Relaxed structures: I-43d Sc4C3(100) on Pm-3m LaAlO3(100)

1 cell of Sc4C3(100) on 4 of LaAlO3(100), with [001] along [010]; the film is strained by +5.0% and +5.0% in the plane and −3.1% along its normal. The learned potential PET-MAD placed the film on the substrate, for up to three pairs of terminations. DFT then relaxed up to 6 Å on each side of the interface, with the rest of the substrate held and the rest of the film rigid, and the same atoms of each slab alone.

The interface (20 Al, 39 C, 20 La, 60 O and 52 Sc atoms), relaxed in r2SCAN+rVV10:
191
Lattice="7.5497 0 0 0 7.5497 0 0 0 56" pbc="T T F"
O 5.663 3.775 7.044
O 1.887 1.883 8.349
La 3.934 3.773 8.337
La 7.397 3.777 8.335
O 1.878 5.673 8.35
O 5.656 1.515 8.498
O 5.662 6.032 8.499
La 3.807 -0.001 8.617
La 7.521 7.549 8.617
O 5.663 3.773 10.129
O 1.889 0 10.315
O 0 1.873 10.33
Al 1.887 1.929 10.28
O 3.774 1.874 10.333
Al 1.886 5.62 10.281
O 0 5.674 10.335
O 3.774 5.673 10.331
Al 5.662 1.863 10.359
O 1.887 3.775 10.415
Al 5.662 5.685 10.36
O 5.662 7.548 10.621
O 1.886 1.855 12.229
O 5.664 2.01 12.231
La 0.015 3.777 12.222
La 3.756 3.777 12.221
O 5.661 5.537 12.23
O 1.888 5.694 12.229
La 0.033 0.003 12.253
La 3.739 0.002 12.252
O 1.887 0 14.118
O 5.662 0 14.118
O 0 1.887 14.118
Al 1.887 1.887 14.118
O 3.775 1.887 14.118
Al 5.662 1.887 14.118
O 1.887 3.775 14.118
O 5.662 3.775 14.118
O 0 5.662 14.118
Al 1.887 5.662 14.118
O 3.775 5.662 14.118
Al 5.662 5.662 14.118
La 0 0 16.005
La 3.775 0 16.005
O 1.887 1.887 16.005
O 5.662 1.887 16.005
La 0 3.775 16.005
La 3.775 3.775 16.005
O 1.887 5.662 16.005
O 5.662 5.662 16.005
O 1.887 0 17.893
O 5.662 0 17.893
O 0 1.887 17.893
Al 1.887 1.887 17.893
O 3.775 1.887 17.893
Al 5.662 1.887 17.893
O 1.887 3.775 17.893
O 5.662 3.775 17.893
O 0 5.662 17.893
Al 1.887 5.662 17.893
O 3.775 5.662 17.893
Al 5.662 5.662 17.893
La 0 0 19.78
La 3.775 0 19.78
O 1.887 1.887 19.78
O 5.662 1.887 19.78
La 0 3.775 19.78
La 3.775 3.775 19.78
O 1.887 5.662 19.78
O 5.662 5.662 19.78
O 3.787 1.932 21.619
O 5.72 3.783 21.57
O 7.542 5.72 21.637
O 1.939 7.54 21.615
O 7.541 1.841 21.746
Al 1.917 1.872 21.666
Al 5.639 1.926 21.687
O 1.843 3.767 21.677
O 3.772 5.615 21.714
Al 5.667 5.649 21.697
Al 1.875 5.667 21.665
O 5.614 0.018 21.795
O 2.027 1.793 23.542
La 7.545 3.774 23.49
La 0.069 0.012 23.558
La 3.719 3.824 23.567
O 5.705 5.461 23.637
O 1.796 5.653 23.578
La 3.773 7.548 23.572
O 5.513 2.238 23.682
O 5.803 0.086 25.043
O 0.018 1.988 25.259
O 1.918 3.695 25.274
O 1.779 7.439 25.344
Al 1.938 1.805 25.434
Al 1.81 5.538 25.529
O 3.837 5.621 25.459
Al 5.649 1.812 25.563
Al 5.645 5.983 25.575
O 3.771 1.515 25.653
O 7.381 5.337 25.68
Sc 0.369 3.422 26.788
Sc 2.992 7.402 27.031
C 5.765 3.033 27.287
Sc 4.066 4.72 27.64
C 1.924 5.535 27.645
C 1.747 1.921 27.687
C 5.222 6.672 27.788
Sc 7.28 5.713 27.969
Sc 7.277 0.974 28.366
Sc 4.265 1.928 28.382
C 2.108 1.148 28.884
Sc 1.728 3.451 29.414
Sc 2.158 6.633 29.629
C 3.854 3.855 29.777
Sc 6.125 3.552 29.963
C 7.535 6.55 29.966
Sc 5.309 6.752 30.037
C 5.71 1.419 30.369
Sc 0.265 1.007 31.214
Sc 3.564 1.699 31.181
C 0.753 3.24 31.487
C 3.242 7.009 31.565
Sc 3.535 4.737 31.825
Sc 0.32 5.48 31.827
C 5.703 5.111 32.397
Sc 6.073 2.943 32.949
Sc 5.328 7.28 32.947
C 0.041 0.139 33.257
C 3.816 2.531 33.255
Sc 1.561 2.941 33.568
Sc 2.293 7.279 33.567
C 1.926 5.109 34.125
Sc 4.094 4.748 34.686
Sc 7.306 5.474 34.686
C 6.909 3.223 35.004
C 4.498 7 35.002
Sc 7.31 0.962 35.311
Sc 4.095 1.706 35.313
C 1.928 1.336 35.883
Sc 1.554 3.505 36.432
Sc 2.298 6.718 36.435
C 3.816 3.914 36.743
C 0.042 6.306 36.741
Sc 6.068 3.505 37.053
Sc 5.336 6.715 37.054
C 5.701 1.335 37.611
Sc 0.319 0.973 38.172
Sc 3.531 1.699 38.172
C 0.723 3.225 38.488
C 3.134 6.997 38.489
Sc 3.535 4.737 38.797
Sc 0.32 5.48 38.799
C 5.703 5.111 39.369
Sc 6.073 2.943 39.921
Sc 5.328 7.28 39.918
C 0.041 0.139 40.229
C 3.816 2.531 40.227
Sc 1.561 2.941 40.54
Sc 2.293 7.279 40.539
C 1.926 5.109 41.097
Sc 4.094 4.748 41.658
Sc 7.306 5.474 41.658
C 6.909 3.223 41.975
C 4.498 7 41.974
Sc 7.31 0.962 42.283
Sc 4.095 1.706 42.285
C 1.928 1.336 42.855
Sc 1.554 3.505 43.404
Sc 2.298 6.718 43.407
C 3.806 3.827 43.669
C 0.07 6.313 43.722
Sc 6.033 3.529 44.008
Sc 5.356 6.728 43.99
C 5.799 1.322 44.734
Sc 0.436 0.904 45.114
Sc 3.599 1.786 45.197
C 3.23 7.084 45.383
C 0.859 3.175 45.529
Sc 3.492 4.852 45.701
Sc 0.275 5.423 45.801
C 5.631 5.071 46.065
Sc 6.333 2.783 46.765
Sc 5.51 7.224 46.77
C 0.165 7.462 47.167
C 3.835 2.346 47.364
Sc 2.426 7.454 47.36
Sc 1.635 3.201 47.659
C 2.483 5.28 47.971
C 6.963 4.017 48.418
Sc 4.555 4.199 48.364
Sc 0.464 5.8 48.818

The strained slab of I-43d Sc4C3(100) alone (39 C and 52 Sc atoms), relaxed in r2SCAN+rVV10:
91
Lattice="7.5497 0 0 0 7.5497 0 0 0 35.84" pbc="T T F"
Sc 1.024 3.516 6.743
Sc 2.383 7.48 7.073
C 1.791 5.388 7.661
C 2.027 2.076 7.911
Sc 3.955 4.932 7.976
Sc 7.196 5.798 8.064
C 6.758 3.519 8.173
C 4.413 7.101 8.241
Sc 7.423 1.303 8.513
Sc 4.277 1.771 8.63
C 2.066 1.354 9.197
Sc 1.597 3.635 9.599
Sc 2.187 6.776 9.803
C 3.756 4.123 10.002
C 7.476 6.577 10.088
Sc 6.018 3.683 10.301
Sc 5.23 6.867 10.321
C 5.573 1.524 10.746
Sc 0.164 1.116 11.428
Sc 3.427 1.828 11.433
C 0.65 3.366 11.706
C 3.109 7.133 11.795
Sc 3.435 4.874 12.062
Sc 0.22 5.617 12.063
C 5.603 5.247 12.633
Sc 5.973 3.08 13.185
Sc 5.228 7.417 13.183
C 7.49 0.276 13.493
C 3.716 2.668 13.492
Sc 1.461 3.077 13.804
Sc 2.193 7.416 13.804
C 1.826 5.246 14.361
Sc 3.994 4.884 14.923
Sc 7.206 5.611 14.923
C 6.809 3.359 15.24
C 4.398 7.137 15.239
Sc 7.21 1.099 15.548
Sc 3.995 1.842 15.549
C 1.828 1.473 16.119
Sc 1.454 3.642 16.669
Sc 2.198 6.855 16.671
C 3.716 4.051 16.979
C 7.491 6.443 16.978
Sc 5.968 3.642 17.29
Sc 5.236 6.852 17.29
C 5.601 1.471 17.847
Sc 0.219 1.109 18.409
Sc 3.431 1.836 18.409
C 0.623 3.362 18.725
C 3.034 7.134 18.726
Sc 3.435 4.874 19.034
Sc 0.22 5.617 19.035
C 5.603 5.247 19.605
Sc 5.973 3.08 20.157
Sc 5.228 7.417 20.155
C 7.49 0.276 20.465
C 3.716 2.668 20.464
Sc 1.461 3.077 20.776
Sc 2.193 7.416 20.776
C 1.826 5.246 21.333
Sc 3.994 4.884 21.894
Sc 7.206 5.611 21.894
C 6.809 3.359 22.212
C 4.398 7.137 22.21
Sc 7.21 1.099 22.52
Sc 3.995 1.842 22.521
C 1.828 1.473 23.091
Sc 1.454 3.642 23.641
Sc 2.198 6.855 23.643
C 3.706 3.964 23.906
C 7.519 6.45 23.959
Sc 5.933 3.666 24.244
Sc 5.255 6.865 24.227
C 5.699 1.459 24.971
Sc 0.336 1.041 25.35
Sc 3.498 1.923 25.433
C 3.13 7.221 25.619
C 0.759 3.312 25.766
Sc 3.392 4.989 25.938
Sc 0.175 5.56 26.038
C 5.531 5.208 26.301
Sc 6.233 2.92 27.001
Sc 5.41 7.361 27.007
C 0.065 0.05 27.404
Sc 2.326 0.042 27.597
C 3.735 2.483 27.6
Sc 1.535 3.338 27.895
C 2.383 5.417 28.208
Sc 4.455 4.336 28.601
C 6.863 4.154 28.654
Sc 0.363 5.937 29.054

The interface (20 Al, 39 C, 20 La, 60 O and 52 Sc atoms), relaxed in r2SCAN+rVV10:
191
Lattice="7.5497 0 0 0 7.5497 0 0 0 56" pbc="T T F"
O 5.934 1.886 7.063
O 5.935 5.662 7.063
La 7.214 0.001 7.274
La 7.213 3.775 7.274
O 1.81 0 8.754
O 1.813 3.774 8.756
O 0.097 1.887 8.909
Al 5.506 1.888 8.906
O 0.097 5.66 8.908
Al 5.505 5.664 8.906
O 5.719 0 9.047
O 5.716 3.775 9.046
Al 1.943 1.887 9.092
O 3.734 1.888 9.148
Al 1.943 5.662 9.092
O 3.733 5.665 9.146
La 3.81 0.002 10.838
La 3.811 3.779 10.836
La 7.515 0.005 10.872
O 1.842 1.884 10.893
O 5.708 1.887 10.859
La 7.513 3.778 10.871
O 1.843 5.661 10.893
O 5.706 5.66 10.859
O 1.887 0 12.758
O 5.662 0 12.758
O 0 1.887 12.758
Al 1.887 1.887 12.758
O 3.775 1.887 12.758
Al 5.662 1.887 12.758
O 1.887 3.775 12.758
O 5.662 3.775 12.758
O 0 5.662 12.758
Al 1.887 5.662 12.758
O 3.775 5.662 12.758
Al 5.662 5.662 12.758
La 0 0 14.645
La 3.775 0 14.645
O 1.887 1.887 14.645
O 5.662 1.887 14.645
La 0 3.775 14.645
La 3.775 3.775 14.645
O 1.887 5.662 14.645
O 5.662 5.662 14.645
O 1.887 0 16.532
O 5.662 0 16.532
O 0 1.887 16.532
Al 1.887 1.887 16.532
O 3.775 1.887 16.532
Al 5.662 1.887 16.532
O 1.887 3.775 16.532
O 5.662 3.775 16.532
O 0 5.662 16.532
Al 1.887 5.662 16.532
O 3.775 5.662 16.532
Al 5.662 5.662 16.532
La 0 0 18.42
La 3.775 0 18.42
O 1.887 1.887 18.42
O 5.662 1.887 18.42
La 0 3.775 18.42
La 3.775 3.775 18.42
O 1.887 5.662 18.42
O 5.662 5.662 18.42
O 5.574 3.788 20.227
O 3.775 1.816 20.323
Al 1.878 1.872 20.308
Al 5.675 1.906 20.299
O 0.006 1.969 20.292
O 1.964 3.777 20.348
Al 5.679 5.648 20.324
O 7.546 5.587 20.298
Al 1.868 5.675 20.303
O 1.819 7.546 20.268
O 3.777 5.729 20.359
O 5.733 7.543 20.402
La 3.747 3.81 22.147
O 1.874 1.818 22.211
O 5.713 2.076 22.162
La 0.023 3.798 22.218
O 1.826 5.721 22.203
La 3.744 7.518 22.182
O 5.733 5.486 22.283
La 0.032 7.517 22.277
O 5.546 0.053 23.875
Al 5.696 1.858 23.916
O 1.802 3.775 23.928
O 3.778 5.576 24.017
Al 1.898 1.89 24.09
O 3.848 1.972 24.093
Al 1.814 5.621 24.137
O 2 7.545 24.086
O 7.545 1.766 24.203
Al 5.741 5.754 24.245
O 0.01 5.858 24.225
O 5.9 3.621 24.501
La 3.836 3.834 25.782
La 3.625 7.44 25.816
O 1.994 2.198 25.971
Sc 0.01 2.898 25.989
O 1.91 5.514 26.123
C 5.538 5.983 26.354
Sc 7.52 6.705 26.477
C 7.339 1.489 27.631
Sc 2.078 1.855 28.037
Sc 5.224 1.213 28.191
C 4.322 3.268 28.17
Sc 2.142 5.303 28.297
C 2.953 7.402 28.25
Sc 5.285 5.555 28.411
C 0.001 5.443 28.796
Sc 7.191 3.277 29.467
Sc 0.166 7.538 29.59
C 1.708 2.854 29.994
C 5.558 0.215 30.077
Sc 3.932 3.24 30.319
Sc 3.314 7.494 30.374
C 3.626 5.353 30.887
Sc 1.466 5.003 31.345
Sc 5.782 5.757 31.379
C 6.264 3.507 31.593
C 1.084 7.258 31.661
Sc 5.797 1.24 31.982
Sc 1.463 1.983 31.983
C 3.629 1.614 32.553
Sc 4.004 3.783 33.103
Sc 3.26 6.996 33.106
C 1.742 4.192 33.413
C 5.516 6.584 33.412
Sc 7.04 3.783 33.724
Sc 0.222 6.993 33.724
C 7.407 1.612 34.281
Sc 5.239 1.25 34.843
Sc 2.027 1.977 34.843
C 4.835 3.503 35.159
C 2.423 7.275 35.16
Sc 2.022 5.015 35.468
Sc 5.237 5.758 35.469
C 7.404 5.388 36.039
Sc 0.229 0.008 36.589
Sc 7.034 3.221 36.592
C 5.517 0.417 36.899
C 1.741 2.809 36.898
Sc 3.265 0.008 37.21
Sc 3.997 3.218 37.21
C 3.632 5.387 37.767
Sc 1.464 5.025 38.329
Sc 5.801 5.752 38.329
C 6.198 3.5 38.646
C 1.06 7.278 38.645
Sc 5.797 1.24 38.954
Sc 1.463 1.983 38.955
C 3.629 1.614 39.525
Sc 4.004 3.783 40.075
Sc 3.26 6.996 40.077
C 1.742 4.192 40.385
C 5.516 6.584 40.384
Sc 7.04 3.783 40.696
Sc 0.222 6.993 40.696
C 7.407 1.612 41.253
Sc 5.239 1.25 41.815
Sc 2.027 1.977 41.815
C 4.835 3.503 42.131
C 2.423 7.275 42.132
Sc 2.022 5.015 42.44
Sc 5.237 5.758 42.441
C 7.404 5.388 43.011
Sc 0.229 0.008 43.561
Sc 7.034 3.221 43.563
C 5.527 0.33 43.826
C 1.713 2.816 43.879
Sc 3.977 3.231 44.147
Sc 3.3 0.032 44.165
C 3.534 5.375 44.891
Sc 1.347 4.957 45.27
Sc 5.734 5.839 45.353
C 6.103 3.587 45.54
C 0.924 7.228 45.686
Sc 5.84 1.355 45.858
Sc 1.508 1.927 45.958
C 3.701 1.574 46.221
Sc 3.822 3.728 46.927
Sc 2.999 6.836 46.922
C 1.618 3.965 47.324
Sc 6.907 3.958 47.517
C 5.497 6.399 47.52
Sc 0.148 7.254 47.815
C 6.849 1.783 48.128
Sc 4.778 0.702 48.521
C 2.369 0.52 48.574
Sc 1.319 2.303 48.974

The interface (20 Al, 39 C, 20 La, 60 O and 52 Sc atoms), relaxed in r2SCAN+rVV10:
191
Lattice="7.5497 0 0 0 7.5497 0 0 0 56" pbc="T T F"
Al 5.663 1.917 7.345
O 0.111 2.016 7.292
O 3.663 2.019 7.29
O 0.109 5.532 7.291
O 3.662 5.53 7.291
Al 5.663 5.633 7.346
O 5.662 7.549 7.303
O 5.663 3.774 7.392
Al 1.887 1.713 7.451
Al 1.886 5.838 7.452
O 1.888 0 7.581
La 3.849 0.001 9.172
La 7.475 0.002 9.172
O 5.661 1.831 9.188
O 1.887 2.134 9.195
La 3.841 3.777 9.166
La 7.483 3.776 9.167
O 1.887 5.41 9.194
O 5.661 5.715 9.188
O 5.661 3.774 11.046
O 1.886 7.548 10.961
Al 1.888 1.913 11.078
O 3.782 1.868 11.076
Al 5.662 1.879 11.097
O 7.543 1.874 11.076
Al 1.888 5.634 11.078
O 3.781 5.678 11.075
Al 5.662 5.668 11.096
O 7.543 5.672 11.076
O 5.666 7.549 11.106
O 1.892 3.774 11.212
La 0 0 12.959
La 3.775 0 12.959
O 1.887 1.887 12.959
O 5.662 1.887 12.959
La 0 3.775 12.959
La 3.775 3.775 12.959
O 1.887 5.662 12.959
O 5.662 5.662 12.959
O 1.887 0 14.846
O 5.662 0 14.846
O 0 1.887 14.846
Al 1.887 1.887 14.846
O 3.775 1.887 14.846
Al 5.662 1.887 14.846
O 1.887 3.775 14.846
O 5.662 3.775 14.846
O 0 5.662 14.846
Al 1.887 5.662 14.846
O 3.775 5.662 14.846
Al 5.662 5.662 14.846
La 0 0 16.733
La 3.775 0 16.733
O 1.887 1.887 16.733
O 5.662 1.887 16.733
La 0 3.775 16.733
La 3.775 3.775 16.733
O 1.887 5.662 16.733
O 5.662 5.662 16.733
O 1.887 0 18.621
O 5.662 0 18.621
O 0 1.887 18.621
Al 1.887 1.887 18.621
O 3.775 1.887 18.621
Al 5.662 1.887 18.621
O 1.887 3.775 18.621
O 5.662 3.775 18.621
O 0 5.662 18.621
Al 1.887 5.662 18.621
O 3.775 5.662 18.621
Al 5.662 5.662 18.621
La 0.005 0.017 20.501
O 1.843 1.855 20.523
O 5.727 1.903 20.506
La 3.775 3.778 20.527
La 7.548 3.764 20.487
O 5.558 5.646 20.508
O 1.978 5.696 20.53
La 3.771 7.544 20.504
O 7.547 5.681 22.207
O 3.776 1.844 22.287
O 5.658 7.548 22.329
Al 1.948 1.902 22.446
Al 5.626 1.866 22.398
O 1.877 3.772 22.395
O 5.655 3.773 22.369
Al 1.858 5.649 22.439
Al 5.667 5.684 22.387
O 0.035 1.857 22.477
O 1.889 0 22.553
O 3.744 5.684 22.594
La 7.469 3.725 24.117
La 7.535 7.53 24.22
La 3.821 0.028 24.331
O 5.599 1.802 24.283
O 5.859 5.738 24.259
O 2.134 1.966 24.44
La 3.908 3.907 24.432
O 1.487 5.588 24.374
O 0.425 3.353 26.305
C 3.456 5.055 26.49
Sc 1.36 5.376 26.512
Sc 2.115 2.105 26.581
C 1.507 0.073 26.962
C 4.243 1.679 27.748
Sc 3.671 6.98 27.657
Sc 7.019 0.148 27.816
Sc 7.131 3.417 28.176
C 6.902 5.583 28.177
Sc 3.861 3.965 28.28
C 1.703 3.564 28.972
Sc 1.969 1.433 29.455
Sc 1.281 5.701 29.476
C 7.3 1.098 29.742
C 3.526 6.232 29.709
Sc 5.036 1.463 29.925
Sc 5.79 5.774 30.06
C 5.387 3.603 30.507
Sc 7.535 3.227 31.124
Sc 3.249 3.932 31.137
C 2.877 1.699 31.468
C 0.39 5.485 31.489
Sc 0.031 0.192 31.764
Sc 3.246 6.998 31.763
C 5.414 7.372 32.334
Sc 5.039 1.991 32.884
Sc 5.784 5.204 32.886
C 7.301 2.4 33.194
C 3.527 4.792 33.193
Sc 2.004 1.991 33.505
Sc 1.271 5.202 33.505
C 1.637 7.37 34.062
Sc 7.016 0.185 34.623
Sc 3.804 7.009 34.623
C 4.209 1.711 34.94
C 6.62 5.484 34.941
Sc 7.021 3.223 35.249
Sc 3.806 3.966 35.25
C 1.639 3.597 35.82
Sc 2.009 1.429 36.372
Sc 1.264 5.766 36.37
C 7.302 1.017 36.679
C 3.526 6.175 36.68
Sc 5.046 1.427 36.991
Sc 5.778 5.766 36.991
C 5.411 3.595 37.548
Sc 0.029 3.234 38.109
Sc 3.242 3.96 38.109
C 2.845 1.709 38.427
C 0.434 5.486 38.425
Sc 0.031 0.192 38.736
Sc 3.246 6.998 38.734
C 5.414 7.372 39.306
Sc 5.039 1.991 39.856
Sc 5.784 5.204 39.858
C 7.301 2.4 40.166
C 3.527 4.792 40.165
Sc 2.004 1.991 40.476
Sc 1.271 5.202 40.477
C 1.637 7.37 41.034
Sc 7.016 0.185 41.595
Sc 3.804 7.009 41.595
C 4.209 1.711 41.911
C 6.62 5.484 41.913
Sc 7.021 3.223 42.22
Sc 3.806 3.966 42.222
C 1.639 3.597 42.792
Sc 2.009 1.429 43.344
Sc 1.264 5.766 43.342
C 3.517 6.088 43.607
C 7.33 1.024 43.66
Sc 5.066 1.44 43.928
Sc 5.743 5.79 43.945
C 5.51 3.583 44.672
Sc 0.146 3.165 45.051
Sc 3.309 4.047 45.134
C 2.94 1.795 45.32
C 0.569 5.436 45.466
Sc 3.203 7.113 45.638
Sc 7.536 0.135 45.739
C 5.342 7.332 46.002
Sc 5.221 1.936 46.708
Sc 6.044 5.044 46.702
C 7.425 2.174 47.105
Sc 2.136 2.166 47.298
C 3.546 4.607 47.301
Sc 1.346 5.462 47.596
C 2.194 7.541 47.909
Sc 4.265 6.46 48.302
C 6.674 6.278 48.355
Sc 0.174 0.512 48.755
